Relaxed structures from a DFT study of interstitial O at the coincidence interface of Si-terminated CoSi2(111) with Ta-terminated WC-type TaN(0001)

They can include metastable forms and reference structures, such as a clean host or a free molecule. Learned potentials proposed many of the starting structures, and made any amorphous part.

A periodic cell (Co35N36OSi70Ta48), relaxed in r2SCAN with the first 45 atoms held:
190
Lattice="9.3964 3.255 0 -7.5171 6.51 0 -0.1639 0.9145 26.5371" pbc="T T T"
Si 1.687 0.742 0.128
Si -0.131 4.011 0.103
Si 3.576 4.045 0.129
Si 7.318 3.988 0.099
Si -3.946 4.058 0.101
Si -2.024 7.272 0.135
Si 1.707 7.274 0.096
N 1.868 2.199 21.622
N -0.972 2.737 21.575
N 6.531 3.838 21.599
N 3.727 4.382 21.619
N 0.939 4.903 21.608
N -1.88 5.462 21.583
N -4.708 6.033 21.604
N 5.61 6.568 21.572
N -2.832 8.194 21.626
N 2.803 7.103 21.67
N -0.011 7.632 21.677
N 1.852 9.805 21.669
Ta 0.573 3.221 23.025
Ta 5.259 4.99 23.018
Ta -3.072 6.56 23.031
Ta -2.212 3.837 23.082
Ta 8.086 4.396 23.073
Ta 2.438 5.461 23.113
Ta -0.325 5.97 23.085
Ta -5.94 7.055 23.11
Ta 4.397 7.661 23.074
Ta -1.253 8.77 23.114
Ta 3.425 2.756 23.169
Ta 1.547 8.18 23.328
Si 5.187 3.729 25.204
Si 1.699 3.808 25.207
Si 3.328 7.011 25.234
Si -0.369 7.232 25.238
Si -4.138 7.261 25.209
Si 1.672 10.322 25.232
Si -2.219 3.852 25.54
Co -0.35 2.758 25.626
Co -2.204 6.015 25.647
Co 5.301 6.028 25.629
Co -5.937 5.936 25.697
Co 1.456 6.027 25.702
Co -0.284 9.345 25.703
Co 3.421 2.764 26.134
Si -0.22 1.825 1.568
Si -2.088 5.092 1.577
Si 1.658 5.092 1.585
Si 5.416 5.099 1.572
Si 3.542 8.337 1.582
Si -0.207 8.35 1.585
Si 3.525 1.829 1.788
Co -3.979 4.001 2.342
Co -0.227 3.993 2.34
Co 7.29 4.009 2.336
Co 1.656 7.255 2.348
Co 1.615 0.723 2.377
Co 3.534 4.039 2.375
Co -2.072 7.239 2.38
Si -2.113 2.912 3.13
Si 1.635 2.914 3.145
Si 5.414 2.92 3.137
Si -0.211 6.148 3.145
Si -3.993 6.156 3.148
Si 3.527 6.192 3.152
Si 1.619 9.41 3.153
Si 1.583 0.723 4.675
Si -4.051 3.976 4.66
Si -0.292 3.977 4.656
Si 3.471 3.984 4.677
Si 7.238 3.982 4.651
Si -2.164 7.231 4.682
Si 1.59 7.233 4.668
Co -2.178 2.89 5.422
Co 1.58 2.897 5.427
Co 5.36 2.899 5.417
Co -4.059 6.142 5.432
Co -0.293 6.138 5.437
Co 3.457 6.145 5.447
Co 1.582 9.399 5.44
Si 3.465 1.811 6.147
Si -0.307 1.805 6.193
Si -2.183 5.054 6.191
Si 1.573 5.059 6.222
Si 5.335 5.06 6.202
Si -0.299 8.308 6.197
Si 3.454 8.31 6.199
Si -2.251 2.866 7.708
Si 1.486 2.894 7.709
Si 5.309 2.891 7.703
Si -4.108 6.125 7.714
Si -0.349 6.12 7.731
Si 3.395 6.101 7.734
Si 1.529 9.377 7.726
Co 3.393 1.844 8.42
Co -0.403 1.8 8.517
Co -2.231 5.007 8.503
Co 5.281 5.04 8.526
Co -0.349 8.294 8.502
Co 3.402 8.252 8.515
Co 1.503 5.033 8.555
Si -5.991 7.212 9.1
Si -2.268 7.21 9.149
Si -0.369 3.947 9.328
Si 7.144 3.933 9.3
Si -4.115 3.952 9.288
Si 3.382 3.985 9.301
Si 1.498 7.19 9.312
Si 3.279 1.842 10.647
Si -0.401 8.272 10.748
Si -0.405 1.771 10.769
Si -2.283 4.977 10.756
Si 1.464 5.016 10.817
Si 5.247 5.079 10.769
Si 3.338 8.238 10.755
Co -6.059 7.173 11.317
Co -2.441 7.173 11.363
Co 7.058 3.838 11.742
Co 1.411 7.146 11.74
Co -4.032 3.885 11.776
Co 3.348 4.077 11.788
Co -0.345 3.925 11.87
Si 5.129 2.9 11.965
Si -0.607 6.157 12.023
Si -2.205 2.695 12.184
Si -4.358 6.07 12.206
Si 3.433 6.257 12.222
Si 1.573 9.429 12.244
Si 1.595 2.671 12.255
O -2.692 8.199 13.194
Ta 5.334 4.968 14.134
Ta -5.955 7.111 14.244
Ta 8.145 4.399 14.31
Ta 4.426 7.662 14.342
Ta 3.431 2.799 14.351
Ta 0.592 3.338 14.447
Ta -2.176 3.926 14.366
Ta 2.486 5.452 14.393
Ta -0.242 5.993 14.434
Ta -3.056 6.591 14.402
Ta 1.604 8.128 14.41
Ta -1.143 8.747 14.409
N 1.891 2.226 15.809
N -0.953 2.771 15.844
N 6.592 3.862 15.779
N 3.774 4.386 15.787
N -4.671 6.035 15.793
N 5.644 6.565 15.781
N 2.848 7.089 15.85
N -2.789 8.21 15.841
N 1.896 9.819 15.794
N 0.955 4.919 15.908
N -1.86 5.497 15.874
N 0.028 7.661 15.89
Ta 5.331 4.934 17.222
Ta -5.943 7.105 17.247
Ta 3.455 2.765 17.264
Ta 0.632 3.298 17.293
Ta -2.193 3.847 17.268
Ta 8.15 4.393 17.255
Ta 2.521 5.476 17.289
Ta -0.303 6.024 17.31
Ta -3.127 6.568 17.279
Ta 4.393 7.649 17.26
Ta 1.582 8.194 17.299
Ta -1.24 8.74 17.287
N 1.884 2.21 18.723
N -0.948 2.752 18.718
N 6.574 3.852 18.709
N 3.761 4.387 18.715
N 0.945 4.931 18.737
N -1.878 5.474 18.728
N -4.704 6.02 18.715
N 5.631 6.558 18.702
N 2.819 7.105 18.742
N -2.819 8.195 18.728
N 1.879 9.814 18.729
N 0.007 7.65 18.753
Ta 5.311 4.929 20.149
Ta 3.436 2.759 20.187
Ta 0.62 3.294 20.168
Ta -2.204 3.842 20.158
Ta 8.128 4.377 20.172
Ta 2.5 5.474 20.192
Ta -0.313 6.013 20.192
Ta -3.14 6.561 20.166
Ta -5.963 7.098 20.182
Ta 4.372 7.65 20.173
Ta 1.558 8.185 20.236
Ta -1.261 8.726 20.192

A periodic cell (Co35N36OSi70Ta48), relaxed in r2SCAN with the first 45 atoms held:
190
Lattice="9.3964 3.255 0 -7.5171 6.51 0 -0.1639 0.9145 26.5371" pbc="T T T"
Si 1.687 0.742 0.128
Si -0.131 4.011 0.103
Si 3.576 4.045 0.129
Si 7.318 3.988 0.099
Si -3.946 4.058 0.101
Si -2.024 7.272 0.135
Si 1.707 7.274 0.096
N 1.868 2.199 21.622
N -0.972 2.737 21.575
N 6.531 3.838 21.599
N 3.727 4.382 21.619
N 0.939 4.903 21.608
N -1.88 5.462 21.583
N -4.708 6.033 21.604
N 5.61 6.568 21.572
N -2.832 8.194 21.626
N 2.803 7.103 21.67
N -0.011 7.632 21.677
N 1.852 9.805 21.669
Ta 0.573 3.221 23.025
Ta 5.259 4.99 23.018
Ta -3.072 6.56 23.031
Ta -2.212 3.837 23.082
Ta 8.086 4.396 23.073
Ta 2.438 5.461 23.113
Ta -0.325 5.97 23.085
Ta -5.94 7.055 23.11
Ta 4.397 7.661 23.074
Ta -1.253 8.77 23.114
Ta 3.425 2.756 23.169
Ta 1.547 8.18 23.328
Si 5.187 3.729 25.204
Si 1.699 3.808 25.207
Si 3.328 7.011 25.234
Si -0.369 7.232 25.238
Si -4.138 7.261 25.209
Si 1.672 10.322 25.232
Si -2.219 3.852 25.54
Co -0.35 2.758 25.626
Co -2.204 6.015 25.647
Co 5.301 6.028 25.629
Co -5.937 5.936 25.697
Co 1.456 6.027 25.702
Co -0.284 9.345 25.703
Co 3.421 2.764 26.134
Si -0.165 1.81 1.569
Si -5.798 5.067 1.579
Si -2.026 5.077 1.575
Si 1.712 5.074 1.583
Si 5.474 5.084 1.571
Si -0.15 8.334 1.585
Si 3.604 1.804 1.789
Co -3.908 3.987 2.336
Co -0.157 3.973 2.342
Co 7.355 3.992 2.339
Co 1.724 7.234 2.344
Co 1.685 0.706 2.374
Co 3.604 4.016 2.373
Co -1.996 7.22 2.384
Si -2.035 2.895 3.137
Si 1.718 2.891 3.145
Si -3.909 6.138 3.145
Si 3.612 6.172 3.134
Si 1.696 9.388 3.145
Si 5.495 2.898 3.152
Si -0.13 6.126 3.153
Si -3.894 3.947 4.649
Si -0.14 3.938 4.658
Si 3.624 3.934 4.677
Si 7.373 3.944 4.656
Si -5.783 7.182 4.673
Si -2.007 7.195 4.685
Si 1.739 7.188 4.659
Co 1.746 2.838 5.428
Co -2.025 2.859 5.43
Co 5.509 2.852 5.442
Co -3.887 6.11 5.428
Co -0.133 6.1 5.444
Co 3.633 6.102 5.416
Co 1.728 9.348 5.429
Si -0.143 1.758 6.158
Si 3.633 1.76 6.204
Si -2.01 5.017 6.211
Si 1.752 5.011 6.169
Si 5.509 5.013 6.218
Si -0.137 8.262 6.22
Si 3.627 8.269 6.164
Si -2.032 2.822 7.719
Si 1.762 2.793 7.709
Si 5.536 2.825 7.724
Si 3.659 6.041 7.702
Si -3.858 6.085 7.712
Si -0.127 6.066 7.738
Si 1.756 9.276 7.713
Co -0.17 1.687 8.448
Co 3.685 1.741 8.525
Co -2.017 4.983 8.539
Co 1.783 4.971 8.453
Co -0.134 8.226 8.547
Co 3.688 8.192 8.453
Co 5.516 4.972 8.558
Si -0.111 3.867 9.148
Si -5.761 7.136 9.094
Si 1.785 7.145 9.224
Si -3.851 3.869 9.331
Si 3.639 3.888 9.304
Si 7.371 3.868 9.312
Si -1.986 7.126 9.348
Si -0.151 1.63 10.694
Si 1.821 4.977 10.679
Si 3.718 8.184 10.707
Si 3.654 1.68 10.77
Si -1.995 4.925 10.811
Si 5.518 4.935 10.827
Si -0.122 8.24 10.802
Co -5.749 7.091 11.302
Co -0.058 3.798 11.365
Co 1.833 7.217 11.534
Co -3.766 3.784 11.833
Co 7.273 3.774 11.843
Co 3.565 3.942 11.787
Co -1.955 7.029 11.849
Si 0.028 6.05 11.923
Si 3.675 6.127 12.147
Si 1.757 2.586 12.188
Si -1.823 2.688 12.199
Si 5.316 2.753 12.201
Si -4.044 6.006 12.23
Si 1.866 9.425 12.226
O 0.743 5.027 13.256
Ta 5.307 4.934 14.145
Ta 3.432 2.808 14.306
Ta 8.126 4.38 14.344
Ta 2.443 5.495 14.343
Ta -5.939 7.13 14.256
Ta 4.378 7.674 14.305
Ta 0.523 3.329 14.385
Ta -2.273 3.898 14.388
Ta 1.547 8.181 14.399
Ta -1.223 8.718 14.407
Ta -0.417 6.077 14.527
Ta -3.118 6.619 14.458
N 1.845 2.243 15.784
N -0.99 2.77 15.831
N 6.559 3.874 15.793
N 3.736 4.407 15.758
N -4.727 6.036 15.812
N 5.595 6.574 15.782
N 2.799 7.098 15.823
N 1.865 9.817 15.809
N 0.903 4.94 15.873
N -1.921 5.502 15.918
N -0.017 7.652 15.911
N -2.835 8.235 15.857
Ta 5.296 4.945 17.222
Ta 3.417 2.779 17.253
Ta 0.599 3.306 17.274
Ta -2.225 3.853 17.276
Ta 8.118 4.397 17.262
Ta 2.485 5.482 17.27
Ta -0.339 6.028 17.334
Ta -3.168 6.58 17.3
Ta -5.98 7.113 17.251
Ta 4.354 7.653 17.255
Ta 1.548 8.196 17.297
Ta -1.278 8.75 17.293
N 1.86 2.219 18.716
N -0.968 2.759 18.718
N 6.55 3.858 18.709
N 3.735 4.395 18.708
N 0.925 4.932 18.732
N -1.906 5.475 18.74
N -4.732 6.023 18.717
N 5.605 6.562 18.704
N 2.795 7.108 18.737
N -2.845 8.205 18.732
N 1.857 9.816 18.732
N -0.015 7.658 18.759
Ta 5.296 4.931 20.149
Ta 3.423 2.763 20.184
Ta 0.609 3.297 20.164
Ta -2.217 3.843 20.161
Ta 8.116 4.379 20.173
Ta 2.488 5.476 20.188
Ta -0.324 6.016 20.197
Ta -3.154 6.565 20.172
Ta -5.976 7.101 20.183
Ta 4.358 7.651 20.173
Ta 1.547 8.187 20.237
Ta -1.274 8.729 20.195

A slab (Co35N36OSi70Ta48), relaxed in r2SCAN with the first 45 atoms held:
190
Lattice="9.3964 3.255 0 -7.5171 6.51 0 0 0 37.41" pbc="T T F"
N -0.974 2.744 13.722
N -3.788 3.32 13.722
N 6.529 3.841 13.749
N 0.934 4.908 13.749
N -1.882 5.469 13.722
N -4.71 6.039 13.749
N -0.03 0.044 13.817
N 4.682 1.687 13.768
N 1.865 2.205 13.768
N 3.722 4.386 13.768
N 2.799 7.108 13.817
N -0.016 7.635 13.817
Ta -1.312 1.146 15.223
Ta 0.571 3.227 15.17
Ta -2.215 3.844 15.227
Ta -5.002 4.412 15.223
Ta 5.255 4.995 15.17
Ta -0.329 5.974 15.223
Ta -3.073 6.565 15.17
Ta 1.574 0.55 15.258
Ta 6.261 2.263 15.258
Ta 3.423 2.759 15.314
Ta 2.434 5.465 15.258
Ta 1.544 8.184 15.473
Si -0.207 0.553 17.38
Si 5.188 3.728 17.352
Si 1.702 3.803 17.352
Si 3.328 7.006 17.38
Si -0.368 7.228 17.38
Si -4.138 7.257 17.352
Si -2.215 3.844 17.686
Co -0.345 2.753 17.779
Co 7.234 2.831 17.846
Co -5.937 5.933 17.846
Co -2.204 6.009 17.779
Co 1.456 6.023 17.846
Co 5.302 6.026 17.779
Co 3.423 2.759 18.279
Si 1.526 1.652 18.813
Si -0.294 4.922 18.784
Si 7.155 4.897 18.784
Si -4.108 4.968 18.784
Si 3.413 4.956 18.813
Si -2.187 8.18 18.813
Si 1.544 8.184 18.778
O -0.021 7.649 5.295
Ta 1.541 0.589 6.506
Ta -1.271 1.154 6.516
Ta 6.238 2.221 6.491
Ta 3.422 2.759 6.504
Ta 0.604 3.302 6.502
Ta -2.215 3.845 6.5
Ta -5.035 4.387 6.505
Ta 5.303 4.93 6.502
Ta 2.501 5.458 6.519
Ta -0.336 6.01 6.489
Ta -3.178 6.551 6.514
Ta 1.549 8.185 6.495
N -0.016 0.041 7.984
N 4.676 1.683 7.979
N 1.857 2.216 7.979
N -0.964 2.751 7.976
N -3.782 3.303 7.976
N 6.548 3.843 7.979
N 3.729 4.392 7.978
N 0.912 4.927 7.979
N -1.896 5.468 7.976
N -4.715 6.018 7.978
N 2.798 7.107 7.984
N -0.02 7.643 7.973
Ta 1.544 0.589 9.413
Ta -1.276 1.125 9.409
Ta 6.241 2.218 9.411
Ta 3.422 2.761 9.41
Ta 0.603 3.299 9.405
Ta -2.215 3.842 9.401
Ta -5.034 4.389 9.41
Ta 5.299 4.93 9.405
Ta 2.48 5.476 9.413
Ta -0.334 6.013 9.408
Ta -3.15 6.56 9.405
Ta 1.546 8.185 9.422
N -0.023 0.04 10.88
N 4.678 1.68 10.866
N 1.86 2.214 10.865
N -0.964 2.753 10.857
N -3.784 3.306 10.856
N 6.553 3.841 10.863
N 3.73 4.388 10.866
N 0.919 4.93 10.862
N -1.896 5.472 10.857
N -4.72 6.017 10.862
N 2.793 7.105 10.88
N -0.017 7.643 10.878
Ta 1.541 0.589 12.331
Ta -1.28 1.123 12.321
Ta 6.244 2.214 12.331
Ta 3.423 2.76 12.331
Ta 0.607 3.297 12.304
Ta -2.215 3.844 12.299
Ta -5.038 4.396 12.321
Ta 5.297 4.929 12.305
Ta 2.484 5.475 12.332
Ta -0.325 6.014 12.32
Ta -3.152 6.562 12.304
Ta 1.544 8.184 12.375
Si -0.34 2.745 20.259
Si 7.19 2.759 20.268
Si -5.972 6.002 20.268
Si -2.202 6.011 20.258
Si 1.538 6.013 20.268
Si 5.297 6.019 20.26
Si 3.424 2.755 20.471
Co -4.085 4.928 21.031
Co -0.336 4.915 21.031
Co 7.175 4.929 21.031
Co 1.544 8.179 21.037
Co 1.509 1.648 21.07
Co 3.423 4.965 21.071
Co -2.178 8.159 21.07
Si -0.362 0.572 21.844
Si -2.214 3.837 21.832
Si 1.537 3.841 21.843
Si 5.309 3.843 21.843
Si -4.092 7.086 21.843
Si -0.311 7.074 21.844
Si 3.428 7.123 21.843
Si 1.541 1.662 23.378
Si -4.09 4.922 23.353
Si -0.333 4.917 23.354
Si 3.426 4.926 23.378
Si 7.181 4.921 23.354
Si -2.208 8.172 23.378
Si 1.546 8.175 23.359
Co -0.342 0.577 24.133
Co -2.213 3.833 24.125
Co 1.546 3.834 24.133
Co 5.305 3.833 24.133
Co -4.092 7.088 24.132
Co -0.327 7.082 24.133
Co 3.428 7.097 24.134
Si -0.337 2.748 24.882
Si 3.425 2.747 24.891
Si 7.18 2.743 24.887
Si -5.975 6.007 24.888
Si -2.212 6 24.882
Si 1.55 6.002 24.887
Si 5.305 6.004 24.882
Si -0.335 0.572 26.439
Si -2.211 3.828 26.434
Si 1.548 3.828 26.436
Si 5.305 3.826 26.436
Si -4.092 7.084 26.436
Si -0.33 7.08 26.438
Si 3.428 7.086 26.438
Co -0.332 2.742 27.185
Co 3.426 2.742 27.192
Co 7.184 2.738 27.189
Co -5.972 5.999 27.189
Co -2.212 5.997 27.185
Co 1.551 5.997 27.188
Co 5.306 5.997 27.186
Si 1.548 1.656 27.975
Si -4.09 4.911 27.969
Si -0.33 4.91 27.968
Si 3.429 4.909 27.975
Si 7.185 4.908 27.969
Si -2.212 8.164 27.975
Si 1.548 8.165 27.974
Si -0.331 2.74 29.49
Si 3.426 2.74 29.492
Si 7.184 2.739 29.491
Si -5.971 5.996 29.491
Si -2.212 5.996 29.489
Si 1.548 5.995 29.491
Si 5.305 5.994 29.49
Co 1.547 1.654 30.262
Co -4.09 4.908 30.255
Co -0.332 4.908 30.254
Co 3.427 4.909 30.262
Co 7.186 4.909 30.254
Co -2.211 8.162 30.262
Co 1.548 8.163 30.26
Si -0.333 0.568 30.913
Si -2.211 3.823 30.908
Si 1.547 3.824 30.913
Si 5.306 3.823 30.913
Si -4.091 7.078 30.913
Si -0.332 7.077 30.913
Si 3.427 7.08 30.913

A slab (Co35N36OSi70Ta48), relaxed in r2SCAN with the first 45 atoms held:
190
Lattice="9.3964 3.255 0 -7.5171 6.51 0 0 0 37.41" pbc="T T F"
N -0.974 2.744 13.722
N -3.788 3.32 13.722
N 6.529 3.841 13.749
N 0.934 4.908 13.749
N -1.882 5.469 13.722
N -4.71 6.039 13.749
N -0.03 0.044 13.817
N 4.682 1.687 13.768
N 1.865 2.205 13.768
N 3.722 4.386 13.768
N 2.799 7.108 13.817
N -0.016 7.635 13.817
Ta -1.312 1.146 15.223
Ta 0.571 3.227 15.17
Ta -2.215 3.844 15.227
Ta -5.002 4.412 15.223
Ta 5.255 4.995 15.17
Ta -0.329 5.974 15.223
Ta -3.073 6.565 15.17
Ta 1.574 0.55 15.258
Ta 6.261 2.263 15.258
Ta 3.423 2.759 15.314
Ta 2.434 5.465 15.258
Ta 1.544 8.184 15.473
Si -0.207 0.553 17.38
Si 5.188 3.728 17.352
Si 1.702 3.803 17.352
Si 3.328 7.006 17.38
Si -0.368 7.228 17.38
Si -4.138 7.257 17.352
Si -2.215 3.844 17.686
Co -0.345 2.753 17.779
Co 7.234 2.831 17.846
Co -5.937 5.933 17.846
Co -2.204 6.009 17.779
Co 1.456 6.023 17.846
Co 5.302 6.026 17.779
Co 3.423 2.759 18.279
Si 1.526 1.652 18.813
Si -0.294 4.922 18.784
Si 7.155 4.897 18.784
Si -4.108 4.968 18.784
Si 3.413 4.956 18.813
Si -2.187 8.18 18.813
Si 1.544 8.184 18.778
O 6.554 3.851 5.293
Ta 1.544 0.59 6.507
Ta -1.269 1.132 6.49
Ta 6.242 2.212 6.491
Ta 3.401 2.754 6.517
Ta 0.604 3.303 6.503
Ta -2.211 3.869 6.511
Ta -5.034 4.389 6.505
Ta 5.298 4.933 6.488
Ta 2.483 5.474 6.506
Ta -0.335 6.017 6.505
Ta -3.155 6.559 6.503
Ta 1.561 8.171 6.524
N -0.019 0.052 7.985
N 4.681 1.671 7.979
N 1.865 2.219 7.979
N -0.955 2.755 7.977
N -3.79 3.302 7.977
N 6.555 3.844 7.97
N 3.735 4.395 7.98
N 0.918 4.931 7.98
N -1.902 5.466 7.976
N -4.721 6.016 7.98
N 2.789 7.106 7.984
N -0.027 7.64 7.984
Ta 1.545 0.591 9.414
Ta -1.273 1.131 9.408
Ta 6.243 2.214 9.411
Ta 3.428 2.762 9.41
Ta 0.607 3.301 9.406
Ta -2.216 3.84 9.401
Ta -5.038 4.389 9.41
Ta 5.299 4.932 9.404
Ta 2.482 5.476 9.414
Ta -0.335 6.014 9.41
Ta -3.154 6.556 9.406
Ta 1.54 8.188 9.425
N -0.023 0.043 10.881
N 4.678 1.678 10.867
N 1.862 2.215 10.867
N -0.963 2.754 10.858
N -3.785 3.306 10.858
N 6.554 3.842 10.861
N 3.732 4.388 10.867
N 0.92 4.93 10.861
N -1.897 5.471 10.858
N -4.722 6.017 10.861
N 2.791 7.105 10.88
N -0.018 7.643 10.881
Ta 1.541 0.589 12.332
Ta -1.28 1.123 12.32
Ta 6.244 2.214 12.331
Ta 3.423 2.76 12.332
Ta 0.608 3.297 12.305
Ta -2.215 3.844 12.3
Ta -5.039 4.396 12.321
Ta 5.297 4.929 12.304
Ta 2.485 5.475 12.332
Ta -0.326 6.014 12.321
Ta -3.152 6.562 12.305
Ta 1.544 8.185 12.376
Si -0.34 2.748 20.259
Si 7.189 2.762 20.268
Si -5.972 6.005 20.268
Si -2.203 6.014 20.258
Si 1.537 6.017 20.268
Si 5.296 6.022 20.259
Si 3.424 2.758 20.471
Co -4.086 4.931 21.032
Co -0.337 4.919 21.032
Co 7.175 4.933 21.032
Co 1.544 8.183 21.037
Co 1.508 1.652 21.07
Co 3.422 4.969 21.071
Co -2.179 8.163 21.07
Si -0.363 0.576 21.844
Si -2.215 3.842 21.833
Si 1.536 3.845 21.844
Si 5.308 3.847 21.844
Si -4.093 7.09 21.844
Si -0.312 7.079 21.844
Si 3.428 7.127 21.844
Si 1.54 1.669 23.378
Si -4.091 4.929 23.354
Si -0.334 4.924 23.354
Si 3.425 4.933 23.379
Si 7.18 4.928 23.354
Si -2.208 8.179 23.378
Si 1.545 8.182 23.36
Co -0.343 0.584 24.134
Co -2.214 3.841 24.127
Co 1.544 3.841 24.134
Co 5.304 3.841 24.134
Co -4.093 7.095 24.133
Co -0.328 7.089 24.134
Co 3.427 7.104 24.135
Si -0.338 2.755 24.883
Si 3.423 2.755 24.892
Si 7.179 2.751 24.888
Si -5.976 6.014 24.889
Si -2.213 6.008 24.883
Si 1.549 6.01 24.888
Si 5.303 6.011 24.884
Si -0.336 0.581 26.439
Si -2.213 3.837 26.436
Si 1.547 3.837 26.438
Si 5.304 3.836 26.437
Si -4.093 7.093 26.437
Si -0.331 7.089 26.439
Si 3.426 7.095 26.439
Co 7.182 2.748 27.19
Co -0.334 2.751 27.187
Co 3.425 2.751 27.193
Co -5.973 6.009 27.19
Co -2.213 6.006 27.186
Co 1.549 6.006 27.19
Co 5.304 6.006 27.187
Si 1.547 1.666 27.976
Si -4.092 4.921 27.97
Si -0.331 4.92 27.97
Si 3.427 4.918 27.977
Si 7.184 4.918 27.97
Si -2.213 8.174 27.976
Si 1.547 8.174 27.975
Si 7.183 2.75 29.493
Si -0.333 2.75 29.491
Si 3.425 2.751 29.493
Si -5.972 6.007 29.493
Si -2.213 6.007 29.491
Si 1.547 6.005 29.493
Si 5.303 6.005 29.491
Co 1.545 1.664 30.263
Co -4.091 4.919 30.256
Co -0.334 4.919 30.255
Co 3.426 4.92 30.264
Co 7.184 4.919 30.256
Co -2.212 8.173 30.263
Co 1.546 8.174 30.261
Si -0.334 0.579 30.915
Si -2.213 3.834 30.909
Si 1.546 3.835 30.915
Si 5.305 3.834 30.915
Si -4.093 7.088 30.915
Si -0.333 7.088 30.914
Si 3.426 7.09 30.915

A slab (Co35N36OSi70Ta48), relaxed in r2SCAN with the first 45 atoms held:
190
Lattice="9.3964 3.255 0 -7.5171 6.51 0 0 0 37.41" pbc="T T F"
N -0.974 2.744 13.722
N -3.788 3.32 13.722
N 6.529 3.841 13.749
N 0.934 4.908 13.749
N -1.882 5.469 13.722
N -4.71 6.039 13.749
N -0.03 0.044 13.817
N 4.682 1.687 13.768
N 1.865 2.205 13.768
N 3.722 4.386 13.768
N 2.799 7.108 13.817
N -0.016 7.635 13.817
Ta -1.312 1.146 15.223
Ta 0.571 3.227 15.17
Ta -2.215 3.844 15.227
Ta -5.002 4.412 15.223
Ta 5.255 4.995 15.17
Ta -0.329 5.974 15.223
Ta -3.073 6.565 15.17
Ta 1.574 0.55 15.258
Ta 6.261 2.263 15.258
Ta 3.423 2.759 15.314
Ta 2.434 5.465 15.258
Ta 1.544 8.184 15.473
Si -0.207 0.553 17.38
Si 5.188 3.728 17.352
Si 1.702 3.803 17.352
Si 3.328 7.006 17.38
Si -0.368 7.228 17.38
Si -4.138 7.257 17.352
Si -2.215 3.844 17.686
Co -0.345 2.753 17.779
Co 7.234 2.831 17.846
Co -5.937 5.933 17.846
Co -2.204 6.009 17.779
Co 1.456 6.023 17.846
Co 5.302 6.026 17.779
Co 3.423 2.759 18.279
Si 1.526 1.652 18.813
Si -0.294 4.922 18.784
Si 7.155 4.897 18.784
Si -4.108 4.968 18.784
Si 3.413 4.956 18.813
Si -2.187 8.18 18.813
Si 1.544 8.184 18.778
Ta 1.543 0.589 6.506
Ta -1.275 1.131 6.505
Ta 6.243 2.217 6.506
Ta 3.423 2.76 6.504
Ta 0.605 3.302 6.502
Ta -2.215 3.845 6.5
Ta -5.035 4.388 6.505
Ta 5.302 4.929 6.502
Ta 2.483 5.473 6.506
Ta -0.335 6.016 6.505
Ta -3.155 6.558 6.502
Ta 1.544 8.185 6.511
N -0.022 0.045 7.984
N 4.677 1.676 7.979
N 1.858 2.216 7.979
N -0.962 2.758 7.976
N -3.782 3.303 7.976
N 6.555 3.844 7.979
N 3.735 4.387 7.979
N 0.918 4.93 7.98
N -1.9 5.473 7.976
N -4.721 6.015 7.979
N 2.795 7.101 7.984
N -0.02 7.643 7.984
Ta 1.543 0.589 9.412
Ta -1.275 1.13 9.409
Ta 6.243 2.216 9.412
Ta 3.423 2.759 9.409
Ta 0.605 3.301 9.405
Ta -2.215 3.844 9.4
Ta -5.036 4.388 9.409
Ta 5.301 4.929 9.405
Ta 2.483 5.473 9.412
Ta -0.334 6.016 9.409
Ta -3.154 6.558 9.405
Ta 1.544 8.184 9.424
N -0.024 0.041 10.88
N 4.678 1.679 10.866
N 1.86 2.213 10.866
N -0.964 2.755 10.857
N -3.784 3.306 10.857
N 6.554 3.842 10.862
N 3.732 4.386 10.866
N 0.92 4.93 10.862
N -1.896 5.473 10.857
N -4.722 6.017 10.862
N 2.793 7.104 10.88
N -0.017 7.643 10.88
Ta 1.541 0.589 12.331
Ta -1.28 1.123 12.32
Ta 6.244 2.214 12.331
Ta 3.423 2.759 12.331
Ta 0.607 3.297 12.304
Ta -2.215 3.844 12.299
Ta -5.039 4.396 12.32
Ta 5.297 4.929 12.304
Ta 2.485 5.475 12.331
Ta -0.325 6.014 12.32
Ta -3.152 6.562 12.304
Ta 1.544 8.184 12.376
Si -0.341 2.749 20.258
Si 7.189 2.761 20.269
Si -5.973 6.007 20.269
Si -2.203 6.015 20.258
Si 1.538 6.017 20.269
Si 5.297 6.023 20.26
Si 3.423 2.76 20.471
Co -4.087 4.933 21.031
Co -0.336 4.92 21.03
Co 7.175 4.932 21.031
Co 1.545 8.184 21.038
Co 1.508 1.654 21.072
Co 3.423 4.97 21.073
Co -2.181 8.163 21.069
Si -0.363 0.576 21.845
Si -2.215 3.843 21.829
Si 1.536 3.847 21.846
Si 5.309 3.847 21.846
Si -4.094 7.091 21.845
Si -0.312 7.08 21.847
Si 3.428 7.128 21.846
Si -0.332 4.927 23.35
Si 1.539 1.673 23.381
Si -4.093 4.932 23.354
Si 3.428 4.935 23.381
Si 7.181 4.928 23.354
Si -2.208 8.178 23.376
Si 1.545 8.183 23.361
Co -0.345 0.585 24.137
Co -2.216 3.843 24.119
Co 1.546 3.848 24.137
Co 5.308 3.838 24.137
Co -4.095 7.097 24.136
Co -0.327 7.09 24.134
Co 3.428 7.106 24.139
Si 7.182 2.748 24.9
Si -0.339 2.759 24.877
Si 3.424 2.757 24.891
Si -5.978 6.016 24.899
Si -2.213 6.009 24.875
Si 1.549 6.014 24.904
Si 5.305 6.011 24.881
Si -0.333 0.582 26.442
Si -2.214 3.835 26.426
Si 5.316 3.829 26.44
Si 1.547 3.857 26.441
Si -4.106 7.097 26.44
Si -0.332 7.09 26.433
Si 3.427 7.1 26.443
Co 7.201 2.735 27.21
Co -0.332 2.756 27.174
Co 3.422 2.761 27.189
Co -5.983 6.006 27.206
Co -2.219 6.008 27.174
Co 1.548 6.033 27.215
Co 5.306 6.002 27.183
Si -0.338 4.928 27.95
Si 1.543 1.671 27.974
Si -4.1 4.918 27.962
Si 3.423 4.922 27.977
Si 7.19 4.915 27.957
Si -2.217 8.172 27.955
Si 1.558 8.185 28.058
Si 7.185 2.736 29.496
Si -0.333 2.764 29.471
Si 3.423 2.757 29.487
Si -5.993 5.996 29.514
Si -2.244 5.993 29.461
Si 1.527 6.021 29.501
Si 5.313 5.997 29.481
Co -0.348 4.94 30.231
Co 7.183 4.904 30.241
Co -2.201 8.164 30.235
Co 1.554 1.666 30.262
Co -4.095 4.92 30.25
Co 3.402 4.926 30.265
Co 1.571 8.196 30.448
Si -0.324 0.681 30.908
Si -2.21 3.824 30.901
Si 1.524 3.829 30.899
Si 5.289 3.839 30.896
Si 3.508 7.05 30.914
Si -4.077 7.101 30.9
Si -0.444 7.028 31.075
O 0.654 7.664 32.062
